Relaxed structures: amorphous SiO2/HfO2 with an oxide layer of 75% In and 25% Po

Each slab has the added oxide between SiO2 below and HfO2 above. Learned potentials melted, quenched and relaxed it. DFT then relaxed only its middle, for up to 12 steps.

A slab (Hf24In6O109Po2Si24), relaxed in r2SCAN:
165
Lattice="10.5 0 0 0 10.5 0 0 0 29" pbc="T T F"
O 6.786 10.088 5.176
O 1.712 0.873 5.304
O 9.535 0.22 5.381
O 4.285 0.281 5.369
O 4.627 8.132 5.435
O 7.779 2.079 5.735
O 3.583 2.873 5.728
O 4.343 5.45 5.683
O 2.183 6.984 5.751
Si 5.308 9.598 5.787
Si 8.001 0.454 5.914
Si 3.167 1.306 5.937
Si 0.483 0.132 6.116
Si 3.774 6.914 6.147
O 9.868 6.897 6.06
O 8.024 4.979 6.327
O 0.832 9.074 6.389
Si 4.42 4.039 6.511
Si 0.841 7.464 6.538
Si 7.532 3.424 6.659
O 5.934 3.531 6.717
Si 8.569 6.41 6.95
O 7.524 7.674 7.191
O 5.565 9.463 7.384
O 7.997 10.326 7.443
O 3.092 1.121 7.542
O 0.487 0.898 7.563
O 3.866 6.94 7.791
Si 7.041 9.083 7.945
O 8.294 2.97 8.011
O 3.903 4.361 8.025
O 1.005 6.893 8.062
Si 1.804 0.98 8.507
O 9.058 6.115 8.46
Si 3.947 5.738 8.898
O 6.31 1.917 9.14
Si 10.394 6.649 9.219
O 1.977 10.111 9.391
Si 7.72 2.66 9.46
O 1.401 2.165 9.566
O 6.774 9.083 9.567
O 5.342 5.602 9.746
O 3.916 0.955 9.927
O 10.264 8.095 9.924
O 2.819 5.864 9.997
Si 5.264 1.649 10.335
O 8.688 1.753 10.337
O 7.403 4.022 10.307
O 0.329 5.559 10.357
Si 2.963 10.222 10.717
Si 5.951 4.538 10.813
O 4.284 9.213 10.928
Si 5.92 9.453 10.941
O 5.025 3.146 10.985
Si 1.769 5.364 11.089
Si 1.512 2.229 11.175
Si 0.269 8.873 11.25
O 10.2 10.364 11.16
O 6.028 0.578 11.324
O 2.003 3.768 11.467
O 1.9 8.98 11.59
Si 9.36 1.131 11.66
O 2.37 0.985 11.761
O 0.064 2.279 12.028
O 6.559 8.614 12.147
O 5.957 5.12 12.308
O 2.033 6.063 12.499
O 10.168 8.025 12.462
O 8.422 0.761 12.865
Po 3.932 4.032 13.435
In 2.394 7.938 13.509
O 9.447 5.708 13.595
In 0.069 3.908 13.768
Si 9.845 7.308 13.889
In 6.995 1.601 14.036
In 7.336 4.95 14.022
O 8.566 3.213 14.123
Hf 6.62 8.479 14.096
O 5.669 3.25 14.213
O 2.013 3.22 14.259
O 4.363 8.242 14.338
O 6.28 6.575 14.525
O 8.555 8.09 14.482
O 5.97 10.398 14.581
O 3.574 5.503 14.689
O 0.72 7.403 14.731
O 2.381 9.6 14.89
Hf 4.208 10.019 15.63
O 3.642 1.418 15.743
O 10.398 3.219 15.847
Hf 4.716 6.64 15.892
O 7.754 1.84 16.02
Si 8.744 3.208 15.998
Hf 1.916 2.254 16.128
O 7.988 4.66 16.056
O 5.822 8.431 16.423
O 0.847 0.647 16.63
O 5.531 5.15 16.711
Po 1.237 9.165 16.822
O 3.218 9.649 17.448
O 2.503 3.531 17.539
O 3.371 6.747 17.511
O 8.609 3.166 17.782
O 0.253 6.879 17.837
O 8.359 10.198 17.842
Hf 7.181 1.46 17.989
Hf 6.957 4.809 17.999
In 1.72 5.432 18.005
O 7.813 6.789 17.967
O 5.713 0.108 18.128
Hf 7.011 8.663 18.103
O 5.93 2.957 18.394
O 0.633 9.332 18.793
In 4.042 3.338 19.218
O 5.586 5.415 19.333
Hf 9.405 6.63 19.277
Hf 4.067 10.085 19.314
O 0.247 1.583 19.401
O 0.238 4.871 19.379
Hf 4.216 6.79 19.43
O 5.519 8.394 19.366
Hf 9.686 10.397 19.435
Hf 9.723 3.215 19.497
O 3.343 1.407 19.743
O 8.133 1.517 19.816
O 8.253 4.933 19.8
O 2.961 5.099 19.813
O 8.46 8.497 19.811
O 3.002 8.476 19.918
O 4.181 3.243 21.501
O 9.432 3.239 21.497
O 4.182 6.742 21.5
O 9.431 6.738 21.498
O 4.181 10.24 21.5
O 9.431 10.238 21.498
O 1.653 3.239 21.696
O 6.904 3.239 21.695
O 1.654 6.741 21.695
O 6.902 6.739 21.693
O 1.653 10.241 21.695
O 6.902 10.239 21.693
Hf 2.766 1.49 21.984
Hf 8.016 1.489 21.98
Hf 2.766 4.992 21.984
Hf 8.017 4.989 21.98
Hf 2.768 8.491 21.983
Hf 8.016 8.49 21.98
Hf 0.179 3.239 23.084
Hf 5.431 3.239 23.085
Hf 0.179 6.738 23.083
Hf 5.43 6.738 23.084
Hf 0.18 10.238 23.084
Hf 5.43 10.238 23.085
O 1.324 1.488 23.508
O 4.132 1.492 23.458
O 6.575 1.489 23.506
O 9.382 1.492 23.455
O 1.323 4.989 23.506
O 4.132 4.996 23.46
O 6.575 4.988 23.506
O 9.382 4.991 23.456
O 1.324 8.489 23.508
O 4.133 8.492 23.459
O 6.575 8.488 23.504
O 9.382 8.49 23.456

A slab (Hf24In6O109Po2Si24), relaxed in r2SCAN:
165
Lattice="10.5 0 0 0 10.5 0 0 0 29" pbc="T T F"
O 7.659 10.104 5.246
O 9.969 1.146 5.343
O 10.209 9.089 5.255
O 5.078 9.391 5.32
O 5.818 1.536 5.36
O 4.571 6.675 5.437
O 2.568 8.235 5.456
O 1.618 2.688 5.606
Si 6.171 0 5.822
O 4.926 4.071 5.807
O 2.42 5.132 5.847
Si 9.177 10.267 5.776
Si 4.148 8.184 5.91
O 7.561 3.459 5.995
Si 1.2 8.951 5.97
O 1.77 10.483 5.982
Si 0.911 1.338 6.112
Si 6.017 2.934 6.2
Si 4.015 5.354 6.225
Si 1.333 4.062 6.441
O 10.188 4.301 6.447
Si 8.727 3.839 7.084
O 0.701 8.116 7.274
O 9.097 10.41 7.416
O 6.209 0.022 7.452
O 4.386 8.223 7.533
O 0.667 1.459 7.712
O 5.759 2.565 7.77
O 4.184 5.686 7.834
O 8.077 5.046 7.946
O 1.819 3.884 7.962
O 8.884 2.545 8.058
Si 9.695 1.157 8.302
Si 5.887 1.155 8.561
Si 4.749 7.035 8.593
O 6.361 6.863 8.803
Si 0.97 7.788 8.809
O 1.099 6.192 9.041
Si 7.387 5.7 9.236
O 2.226 8.629 9.341
O 4.491 0.831 9.42
Si 1.585 4.652 9.372
O 10.146 8.388 9.517
O 9.778 0.637 9.805
O 6.96 1.345 9.821
O 6.448 4.628 10.033
O 0.387 3.788 10.121
O 4.211 7.237 10.08
O 8.512 6.133 10.331
O 2.81 4.697 10.4
Si 9.947 9.671 10.487
Si 3.062 8.219 10.654
Si 4.106 0.524 10.989
O 8.541 9.308 11.238
O 3.763 9.492 11.28
Si 6.761 1.538 11.434
O 0.689 9.714 11.495
Si 6.18 4.57 11.61
O 2.913 1.369 11.686
Si 0.167 3.817 11.727
O 2.263 7.361 11.764
O 5.427 0.769 11.871
Si 8.684 5.772 11.914
O 6.484 3.041 11.995
O 9.108 4.157 12.051
O 4.856 5.297 12.123
O 0.881 5.113 12.332
Hf 2.827 5.346 12.319
O 7.939 0.99 12.434
O 7.157 5.582 12.51
O 0.692 2.496 12.558
In 0.475 8.101 12.707
Si 8.196 9.837 12.727
O 9.395 6.857 12.787
Si 2.279 2.129 12.954
O 2.978 3.541 13.215
O 6.846 9.218 13.3
O 9.519 9.649 13.649
In 5.454 6.236 14.013
O 3.328 6.424 14.145
O 2.178 1.468 14.508
O 5.593 4.225 14.609
Po 7.823 2.578 14.685
O 1.036 8.049 14.714
O 9.65 2.029 15.136
In 0.882 3.009 15.213
O 1.11 4.984 15.165
In 6.283 9.469 15.23
O 6.021 7.408 15.549
Hf 2.052 6.507 15.745
Po 10.255 9.385 15.738
O 4.445 10.262 15.669
O 7.333 0.89 15.793
O 8.395 8.629 15.871
O 7.714 4.009 16.12
Hf 5.37 4.143 16.472
Hf 3.215 0.82 16.591
O 3.717 5.432 16.693
O 3.804 2.796 16.806
In 7.428 7.411 17.224
O 0.378 8.063 17.23
O 1.724 10.234 17.239
O 1.203 2.695 17.352
O 6.285 2.53 17.648
O 1.392 5.757 17.644
O 6.466 9.39 17.612
O 6.236 5.63 17.66
Hf 7.7 0.671 17.865
Hf 2.549 4.158 17.862
O 8.925 2.173 18.244
In 7.995 4.212 18.232
O 8.844 6.294 18.177
O 9.317 10.049 18.271
O 4.181 0.619 18.552
Hf 0.649 9.461 18.818
O 4.062 7.736 18.908
O 4.15 4.18 19.109
Hf 0.077 6.042 19.1
Hf 5.175 2.373 19.25
Hf 0.171 2.497 19.176
Hf 5.2 9.326 19.175
Hf 5.129 6.089 19.278
O 9.637 4.253 19.458
O 6.586 0.704 19.627
O 6.504 7.633 19.65
O 1.19 0.766 19.678
O 1.544 4.071 19.651
O 1.127 7.7 19.724
O 6.564 4.082 19.761
O 0.14 2.425 21.309
O 5.391 2.427 21.314
O 0.145 5.928 21.312
O 5.394 5.925 21.313
O 0.143 9.429 21.312
O 5.394 9.428 21.314
O 2.669 2.427 21.511
O 7.919 2.426 21.509
O 2.672 5.925 21.51
O 7.922 5.926 21.507
O 2.671 9.427 21.51
O 7.92 9.426 21.516
Hf 1.558 0.675 21.795
Hf 6.808 0.676 21.799
Hf 1.558 4.176 21.796
Hf 6.807 4.176 21.796
Hf 1.56 7.676 21.796
Hf 6.809 7.676 21.798
Hf 4.143 2.426 22.901
Hf 9.395 2.425 22.897
Hf 4.146 5.924 22.9
Hf 9.394 5.925 22.897
Hf 4.145 9.426 22.899
Hf 9.398 9.425 22.901
O 0.193 0.677 23.269
O 3 0.676 23.323
O 5.441 0.678 23.271
O 8.252 0.678 23.325
O 0.19 4.176 23.267
O 2.999 4.176 23.325
O 5.441 4.175 23.27
O 8.25 4.176 23.32
O 0.192 7.677 23.268
O 3.002 7.677 23.322
O 5.442 7.674 23.27
O 8.251 7.673 23.324

A slab (Hf24In6O109Po2Si24), relaxed in r2SCAN:
165
Lattice="10.5 0 0 0 10.5 0 0 0 30" pbc="T T F"
O 7.376 3.233 5.324
O 6.539 0.26 5.733
Si 7.037 1.801 6.11
O 9.09 5.178 6.225
O 6.461 5.6 6.279
Si 7.638 4.477 6.365
O 8.537 1.467 6.638
O 4.227 7.091 6.738
O 10.352 9.984 6.694
O 5.668 2.308 6.849
O 6.605 8.215 6.797
O 0.634 2.072 6.918
Si 6.073 9.755 6.949
O 10.481 7.232 6.953
Si 5.798 6.813 7.108
O 4.453 9.65 7.086
Si 9.944 0.983 7.224
O 2.06 8.692 7.22
O 3.15 3.108 7.315
O 0.946 4.693 7.326
Si 10.15 5.696 7.35
Si 0.469 8.68 7.47
Si 3.575 8.362 7.556
Si 1.544 3.213 7.656
O 7.687 3.846 7.864
Si 4.573 2.698 7.975
O 6.627 10.364 8.365
O 5.784 6.479 8.715
O 9.738 0.863 8.825
O 9.519 5.755 8.843
O 4.537 1.378 8.931
O 5.279 3.87 8.89
O 3.736 7.984 9.145
O 0.088 8.867 9.052
O 1.504 2.949 9.243
Si 6.876 3.673 9.248
Si 5.978 0.838 9.497
O 6.964 2.133 9.764
Si 0.043 10.324 9.767
Si 4.808 7.036 9.898
O 1.566 0.373 9.967
O 7.496 4.749 10.298
Si 9.072 5.395 10.379
Si 1.823 1.946 10.471
O 4.15 5.872 10.835
O 5.534 8.07 10.914
O 5.932 0.132 10.96
O 3.3 2.29 10.955
O 9.72 10.165 11.105
O 9.865 4.253 11.152
O 8.995 6.739 11.292
O 0.806 2.05 11.705
Si 5.244 9.409 11.766
O 2.047 7.039 11.962
O 3.703 9.995 11.966
Si 3.282 6.064 12.241
In 3.905 1.623 12.708
Hf 9.927 2.994 12.735
In 2.086 8.899 12.664
Si 9.557 10.092 12.702
Po 6.43 4.592 12.828
Si 8.608 7.23 12.816
O 2.909 4.655 12.926
O 8.474 8.866 12.873
O 7.186 6.502 13.169
O 4.352 6.792 13.25
O 9.213 1.059 13.301
O 5.669 9.097 13.306
O 5.709 2.303 13.356
O 8.105 3.731 13.379
O 0.439 9.641 13.43
O 9.69 6.847 13.964
O 0.642 3.756 14.066
Si 4.849 8.004 14.216
O 2.904 2.38 14.28
Si 2.266 3.862 14.258
O 3.381 8.819 14.531
O 5.789 4.537 14.729
Hf 6.096 2.482 15.343
O 2.653 4.658 15.623
O 5.51 7.544 15.559
O 7.596 1.254 15.721
Hf 9.952 7.384 15.844
O 1.361 7.892 15.848
O 1.832 0.06 15.902
Si 2.427 9.067 15.881
Po 9.465 0.623 16.064
O 9.12 9.145 16.099
In 6.214 5.792 16.392
O 8.314 5.996 16.409
O 4.675 1.8 16.56
O 6.487 3.71 16.961
O 3.387 9.211 17.212
O 1.728 2.514 17.28
Hf 2.933 0.918 17.439
Hf 2.585 4.328 17.611
O 10.397 6.37 17.635
Si 9.058 5.483 17.794
O 9.605 0.757 18.082
O 5.544 6.649 18.223
O 9.245 3.963 18.252
O 2.459 6.178 18.292
Hf 5.795 2.478 18.424
O 7.125 1.124 18.538
In 3.677 7.719 18.597
O 4.163 3.868 18.707
In 0.216 2.412 18.898
O 1.636 0.554 18.967
O 4.402 0.969 18.983
O 8.115 5.979 19.035
O 1.337 4.162 19.274
O 7.902 8.984 19.619
Hf 6.792 7.391 19.654
Hf 8.302 0.411 19.942
O 1.752 8.081 19.919
O 5.018 8.527 19.958
O 6.513 3.552 20.05
Hf 1.344 5.996 20.114
O 9.168 2.528 20.363
Hf 8.412 4.329 20.498
In 4.831 4.711 20.572
Hf 1.354 9.906 20.571
Hf 4.873 10.371 20.595
O 10.104 0.188 20.966
O 10.024 5.649 20.968
O 3.118 5.801 21.021
O 6.6 0.653 21.093
O 6.534 6.004 21.076
O 3.037 0.328 21.163
O 1.319 4.489 22.728
O 4.813 4.49 22.727
O 8.316 4.495 22.722
O 1.313 9.741 22.725
O 4.822 9.742 22.723
O 8.312 9.743 22.725
O 1.315 1.765 22.925
O 4.818 1.766 22.918
O 8.316 1.77 22.909
O 1.318 7.015 22.92
O 4.816 7.017 22.916
O 8.315 7.018 22.918
Hf 3.065 0.653 23.208
Hf 6.568 0.65 23.207
Hf 10.063 0.653 23.209
Hf 3.067 5.9 23.212
Hf 6.565 5.902 23.207
Hf 10.066 5.904 23.208
Hf 1.316 3.238 24.312
Hf 4.818 3.235 24.309
Hf 8.316 3.237 24.304
Hf 1.316 8.487 24.308
Hf 4.817 8.487 24.307
Hf 8.315 8.487 24.309
O 3.068 2.087 24.735
O 6.57 2.086 24.732
O 10.061 2.089 24.735
O 3.065 4.528 24.686
O 6.564 4.527 24.678
O 10.064 4.53 24.679
O 3.068 7.339 24.736
O 6.564 7.336 24.735
O 10.066 7.338 24.734
O 3.066 9.78 24.677
O 6.565 9.779 24.683
O 10.061 9.78 24.68

A slab (Hf24In6O109Po2Si24), relaxed in r2SCAN:
165
Lattice="10.5 0 0 0 10.5 0 0 0 29" pbc="T T F"
O 6.931 1.698 5.173
O 6.355 4.455 5.403
O 7.755 9.486 5.397
O 8.863 3.273 5.522
O 6.727 7.056 5.672
Si 7.271 3.165 5.817
O 9.401 7.14 5.76
Si 6.895 0.259 5.975
O 0.881 2.665 6.01
O 5.298 10.439 5.977
O 4.234 6.1 6.087
Si 8.002 7.991 6.059
Si 5.842 5.8 6.218
O 1.516 6.285 6.226
O 3.029 1.208 6.595
O 3.01 3.944 6.617
Si 10.006 3.238 6.659
Si 2.876 5.554 6.811
Si 10.464 6.344 6.766
Si 2.219 2.569 6.929
O 10.113 4.796 7.105
Si 4.367 0.51 7.18
O 7.133 3.147 7.43
O 7.339 0.576 7.533
O 8.03 8.326 7.643
O 6.109 5.636 7.805
O 9.803 2.257 7.978
O 5.075 1.674 8.083
O 4.183 9.731 8.142
O 10.271 7.116 8.19
Si 6.678 1.872 8.3
O 2.779 5.827 8.411
O 1.797 2.549 8.509
Si 8.895 7.682 8.848
Si 0.327 2.53 9.231
O 8.227 6.268 9.2
Si 6.635 6.099 9.294
Si 3.525 9.343 9.597
O 2.124 10.141 9.635
O 7.266 1.859 9.769
O 6.003 7.506 9.778
O 0.035 3.998 9.908
Si 3.012 6.168 9.938
O 3.203 7.779 10
O 8.88 8.65 10.182
O 0.226 1.317 10.299
O 6.622 4.916 10.441
O 4.235 5.256 10.421
O 4.509 9.916 10.777
Si 1.265 0.198 10.903
O 10.247 6.664 10.921
Si 0.346 5.155 11.009
O 1.908 5.546 10.951
In 6.383 9.022 11.107
Si 6.854 2.034 11.309
O 5.367 2.808 11.254
Si 5.324 4.469 11.287
Si 9.911 8.172 11.425
O 0.508 9.355 11.484
O 6.612 0.565 11.959
O 2.202 0.899 11.987
O 7.957 2.978 11.993
O 10.389 4.438 12.42
In 4.146 0.907 12.455
O 5.118 4.851 12.848
O 6.638 8.044 12.86
O 9.257 7.963 12.852
Si 9.027 3.595 13.046
O 9.82 2.38 13.743
Po 4.28 6.65 13.803
Si 7.963 8.246 13.819
O 4.621 9.881 13.841
O 5.199 2.012 13.888
O 8.367 4.671 14
O 2.368 5.946 14.171
O 8.138 9.774 14.296
In 6.488 0.412 14.469
In 1.035 4.231 14.592
O 1.749 2.299 14.776
In 5.521 3.722 15.001
O 7.828 7.206 15.026
O 7.562 1.915 15.337
O 4.977 5.748 15.329
O 3.408 8.224 15.346
O 0.079 5.963 15.405
Si 4.201 9.658 15.43
Po 9.462 1.567 15.685
Hf 1.494 7.407 15.73
Hf 8.584 5.559 15.846
O 0.415 8.953 15.824
O 3.239 0.383 15.887
Si 2.683 1.903 16.018
O 3.744 3.143 16.125
O 10.117 3.527 16.073
O 7.057 4.274 16.241
O 5.644 9.743 16.197
O 1.907 1.958 17.511
O 8.585 7.329 17.581
O 8.636 10.053 17.597
O 1.584 7.357 17.66
O 8.878 2.212 17.8
O 1.813 4.627 17.794
O 5.418 7.543 17.773
O 8.842 4.821 17.874
Hf 6.967 8.688 17.881
In 10.315 8.762 17.864
O 5.347 2.292 17.975
O 5.225 4.808 17.962
Hf 0.056 3.701 18.221
Hf 3.62 3.683 18.216
Hf 6.952 3.709 18.228
O 0.16 10.415 19.143
O 3.508 10.428 19.088
Hf 8.683 0.843 19.246
O 6.768 10.304 19.175
Hf 5.176 6.38 19.338
Hf 1.849 0.931 19.399
Hf 5.159 0.961 19.409
Hf 1.847 6.293 19.373
Hf 8.78 6.28 19.393
O 0.062 5.145 19.622
O 3.48 5.104 19.65
O 7.033 5.159 19.622
O 7.167 2.313 19.81
O 0.167 2.393 19.76
O 3.448 2.404 19.82
O 7.13 7.727 19.757
O 10.439 7.667 19.762
O 3.484 7.563 19.865
O 1.787 1.241 21.466
O 5.289 1.242 21.465
O 8.785 1.235 21.463
O 1.781 6.49 21.463
O 5.287 6.492 21.46
O 8.79 6.485 21.461
O 1.787 3.766 21.654
O 5.287 3.768 21.651
O 8.787 3.761 21.657
O 1.787 9.016 21.655
O 5.286 9.018 21.652
O 8.788 9.013 21.654
Hf 0.037 2.647 21.946
Hf 7.035 2.648 21.947
Hf 3.537 2.651 21.946
Hf 0.036 7.896 21.947
Hf 3.535 7.902 21.944
Hf 7.036 7.899 21.942
Hf 1.786 5.234 23.045
Hf 5.287 5.235 23.042
Hf 8.787 5.233 23.046
Hf 1.787 10.483 23.047
Hf 5.288 10.484 23.046
Hf 8.787 10.482 23.046
O 0.035 1.273 23.418
O 3.537 1.276 23.417
O 7.037 1.275 23.421
O 0.034 6.524 23.422
O 3.535 6.526 23.413
O 7.036 6.526 23.413
O 0.038 4.082 23.472
O 3.537 4.085 23.472
O 7.034 4.085 23.472
O 0.037 9.332 23.474
O 3.538 9.334 23.473
O 7.036 9.334 23.469

A slab (Hf24In6O109Po2Si24), relaxed in r2SCAN:
165
Lattice="10.5 0 0 0 10.5 0 0 0 29" pbc="T T F"
O 0.493 5.216 5.116
O 2.573 7.153 5.304
O 10.473 7.84 5.559
O 10.097 2.412 5.72
Si 1.056 6.641 5.742
O 5.292 7.533 5.824
O 3.752 9.564 5.856
O 7.954 8.522 5.969
Si 0.107 3.94 6.108
O 7.368 5.939 6.184
Si 3.743 7.962 6.156
O 5.491 1.182 6.322
Si 6.806 7.455 6.439
O 10.063 10.273 6.446
Si 9.496 8.738 6.511
O 2.925 1.389 6.595
Si 4.159 0.345 6.748
Si 9.605 1.288 6.828
O 1.523 3.655 6.812
O 8.011 1.134 6.856
O 6.892 3.44 6.976
O 9.396 4.462 7.046
Si 7.82 4.749 7.209
Si 6.64 1.864 7.254
O 1.114 6.364 7.334
Si 2.595 2.684 7.486
O 3.295 7.754 7.721
O 3.906 3.559 7.805
O 6.683 7.696 8.051
O 9.544 8.254 8.072
O 10.08 1.79 8.322
O 5.128 5.672 8.273
O 4.412 10.347 8.284
Si 2.109 6.927 8.466
O 7.615 5.301 8.728
O 6.284 1.548 8.819
O 2.072 2.208 8.922
Si 4.027 4.717 8.926
Si 6.416 6.373 8.936
O 0.913 10.171 8.94
O 2.72 5.625 9.204
Si 0.803 1.25 9.277
Si 0.006 8.831 9.305
Si 5.38 0.359 9.465
O 1.206 7.737 9.536
O 6.317 9.743 10.113
O 4.398 4.063 10.339
O 4.412 1.018 10.591
O 6.307 6.603 10.554
O 9.586 9.158 10.562
O 0.652 1.445 10.89
O 8.456 1.834 10.929
In 7.978 10.35 11.047
Si 4.178 4.177 11.93
Po 9.595 3.003 12.02
Si 6.599 6.06 12.057
Si 4.652 1.194 12.172
O 8.2 5.624 12.2
O 2.785 4.937 12.291
In 1.664 0.697 12.547
O 5.55 4.885 12.451
O 4.09 2.684 12.557
O 6.126 0.888 12.669
O 3.615 0.128 12.897
O 0.203 5.443 13.103
O 9.423 7.801 13.125
O 8.508 10.289 13.087
O 6.372 7.189 13.222
Si 9.275 6.215 13.317
O 0.662 2.312 13.39
Si 1.84 5.502 13.507
O 0.674 9.749 13.51
O 8.378 2.922 13.569
Si 9.661 9.298 13.653
O 2.204 7.015 13.868
In 7.402 1.265 14.263
O 2.114 4.576 14.808
O 8.582 6.014 14.784
In 4.128 10.4 15.051
O 2.872 1.446 15.164
Po 6.85 7.043 15.22
Hf 1.439 2.745 15.284
O 9.295 9.428 15.276
O 5.877 0.818 15.648
O 4.537 8.455 15.556
O 10.108 3.701 15.741
In 2.793 7.398 15.732
O 5.956 5.425 15.888
O 0.458 0.972 16.191
Si 0.007 9.922 16.225
O 8.041 1.828 16.293
O 1.133 8.74 16.254
Si 8.973 3.102 16.665
O 1.859 3.07 17.402
O 7.955 4.082 17.479
Hf 6.292 1.203 17.625
O 2.282 6.684 17.635
O 7.433 6.877 17.796
O 10.032 9.88 17.83
O 5.292 3.129 17.923
O 7.399 9.982 17.852
O 4.876 10.169 17.935
O 9.863 2.758 18.044
Hf 6.197 5.071 17.982
O 10.238 6.631 18.036
O 4.934 6.75 18.033
In 0.923 4.872 18.062
O 2.043 10.146 18.207
Hf 0.979 1.381 18.308
Hf 1.017 8.289 18.368
Hf 6.169 8.45 18.402
O 7.68 1.553 19.251
Hf 3.849 3.135 19.448
O 2.523 4.773 19.442
Hf 8.785 6.684 19.436
Hf 8.736 10.183 19.449
Hf 3.557 6.539 19.468
Hf 3.586 10.224 19.511
O 2.5 1.621 19.601
Hf 8.618 3.352 19.571
O 7.514 5.032 19.688
O 2.463 8.243 19.746
O 7.634 8.422 19.817
O 10.247 1.162 19.936
O 4.966 1.367 19.93
O 10.12 4.809 19.884
O 4.979 4.901 19.879
O 10.162 8.422 19.926
O 4.938 8.479 19.973
O 3.801 3.136 21.591
O 9.053 3.131 21.581
O 3.801 6.633 21.592
O 9.05 6.63 21.582
O 3.801 10.133 21.589
O 9.052 10.13 21.585
O 1.083 3.128 21.785
O 6.332 3.129 21.776
O 1.082 6.631 21.787
O 6.328 6.627 21.783
O 1.081 10.129 21.788
O 6.331 10.129 21.775
Hf 5.216 1.378 22.066
Hf 10.469 1.379 22.07
Hf 5.214 4.877 22.074
Hf 10.469 4.879 22.067
Hf 5.216 8.379 22.069
Hf 10.468 8.378 22.07
Hf 2.554 3.129 23.178
Hf 7.804 3.126 23.166
Hf 2.554 6.629 23.178
Hf 7.805 6.625 23.168
Hf 2.555 10.129 23.177
Hf 7.802 10.127 23.167
O 3.852 1.382 23.543
O 9.1 1.381 23.541
O 9.1 4.876 23.538
O 3.853 8.382 23.547
O 9.101 8.375 23.541
O 1.409 1.379 23.602
O 6.658 1.377 23.59
O 1.408 4.88 23.598
O 3.851 4.88 23.553
O 6.659 4.875 23.596
O 1.41 8.38 23.601
O 6.66 8.38 23.591

A slab (Hf24In6O109Po2Si24), relaxed in r2SCAN:
165
Lattice="10.5 0 0 0 10.5 0 0 0 29" pbc="T T F"
O 1.396 0.926 5.208
O 4.021 1.155 5.25
O 2.792 8.955 5.255
O 6.609 2.054 5.403
O 0.823 3.657 5.513
Si 2.76 0.124 5.668
O 9.337 1.757 5.655
O 4.261 6.503 5.705
O 4.731 3.863 5.778
Si 0.438 2.083 5.898
Si 5.057 2.26 5.936
O 1.676 6.366 6.102
Si 2.963 7.455 6.085
O 9.622 5.495 6.314
Si 7.914 2.068 6.408
Si 0.707 5.04 6.452
Si 5.08 5.308 6.503
O 6.716 5.609 6.516
O 8.079 3.522 7.112
Si 8.201 5.135 7.085
O 2.84 0.066 7.287
O 0.707 1.94 7.48
O 5.08 1.998 7.549
O 7.493 1.018 7.599
O 3.342 8.028 7.562
O 5.368 9.921 7.862
O 1.086 4.467 7.964
O 4.499 5.243 8.032
Si 3.788 9.513 8.056
Si 6.01 0.874 8.278
O 8.447 5.785 8.542
Si 0.792 3.009 8.683
O 9.858 2.886 9.473
Si 4.172 5.217 9.65
O 3.468 9.316 9.611
O 2.619 5.626 9.731
O 6.336 0.99 9.819
O 0.105 6.414 9.817
Si 9.007 6.603 9.825
O 1.866 2.843 9.854
O 8.694 8.237 9.991
O 9.624 0.334 10.224
O 4.519 3.728 10.254
O 3.765 1.165 10.437
Si 9.597 1.895 10.731
Si 1.399 6.007 10.691
O 4.841 6.253 10.758
Si 9.045 9.505 10.966
Si 3.643 10.138 10.977
O 8.366 5.861 11.091
Si 6.853 1.172 11.317
Si 4.255 2.469 11.251
O 8.146 2.155 11.397
Si 1.549 3.131 11.441
O 1.109 4.688 11.621
O 1.746 7.307 11.568
O 7.641 10.162 11.694
O 0.276 2.19 11.829
O 4.975 9.823 11.781
O 2.249 9.901 11.793
O 5.643 2.023 12.039
O 10.206 9.038 12.016
O 2.929 2.741 12.208
Si 1.293 8.691 12.265
Si 4.843 6.075 12.41
Si 7.825 6.034 12.592
O 6.314 5.475 12.728
O 3.766 5.048 12.962
In 6.274 8.916 13.043
O 7.81 7.586 13.077
O 4.697 7.471 13.33
O 8.698 5.128 13.611
O 1.528 8.441 13.842
O 6.513 0.031 14.372
O 3.797 0.609 14.833
In 3.776 4.442 14.912
In 3.399 7.991 15.046
Si 5.224 0.144 15.428
O 0.104 0.532 15.358
O 2.597 6.11 15.437
O 9.947 6.66 15.485
In 0.267 8.697 15.459
Po 8.152 5.643 15.57
In 0.794 5.078 15.741
Po 8.521 0.639 15.806
O 2.087 3.377 15.757
O 5.585 4.056 15.764
In 2.098 1.106 15.945
O 5.118 9.046 15.93
O 8.813 9.152 15.925
O 9.328 4.043 16.004
O 2.135 9.209 16.248
O 5.816 1.132 16.567
Hf 5.419 2.994 17.446
O 3.443 1.988 17.557
O 8.128 0.214 17.776
O 7.963 5.378 17.777
O 3.872 7.441 17.819
O 0.383 2.393 17.877
O 7.422 2.752 17.91
O 0.593 4.947 17.881
O 0.355 7.684 17.87
O 3.949 4.497 17.994
O 7.362 8.002 17.998
O 0.443 10.147 18.046
O 3.833 9.993 18.133
Hf 9.207 3.681 18.235
Hf 5.451 8.732 18.168
Hf 2.147 3.516 18.28
Hf 2.144 8.793 18.335
Hf 9.198 8.874 18.351
O 5.485 2.122 19.396
Hf 3.995 6.032 19.403
Hf 3.84 0.941 19.481
Hf 0.359 1.027 19.494
Hf 7.365 1.2 19.462
Hf 0.427 6.28 19.473
Hf 7.36 6.348 19.473
O 9.14 2.185 19.714
O 2.183 7.301 19.703
O 5.566 7.4 19.671
O 5.854 10.117 19.747
O 2.158 2.127 19.754
O 9.177 7.398 19.759
O 2.182 4.81 19.901
O 9.28 4.847 19.903
O 5.798 4.95 19.881
O 2.127 10.09 19.963
O 9.148 10.123 19.957
O 0.445 0.758 21.574
O 3.955 0.758 21.576
O 7.444 0.759 21.577
O 0.449 6.01 21.574
O 3.953 6.007 21.575
O 7.447 6.009 21.575
O 0.449 3.479 21.763
O 3.951 3.478 21.765
O 7.453 3.479 21.767
O 0.445 8.73 21.777
O 3.948 8.729 21.774
O 7.443 8.728 21.776
Hf 2.201 4.593 22.052
Hf 5.701 4.595 22.052
Hf 9.2 4.593 22.053
Hf 2.196 9.841 22.058
Hf 5.696 9.845 22.063
Hf 9.193 9.842 22.06
Hf 0.447 2.006 23.157
Hf 3.949 2.006 23.159
Hf 7.449 2.007 23.161
Hf 0.446 7.252 23.163
Hf 3.947 7.253 23.163
Hf 7.443 7.253 23.164
O 2.197 0.707 23.53
O 5.697 0.711 23.54
O 9.194 0.707 23.533
O 2.196 5.953 23.53
O 5.698 5.956 23.534
O 9.197 5.955 23.532
O 2.198 3.149 23.577
O 5.699 3.153 23.578
O 9.201 3.151 23.583
O 2.197 8.396 23.586
O 5.694 8.4 23.592
O 9.193 8.397 23.588
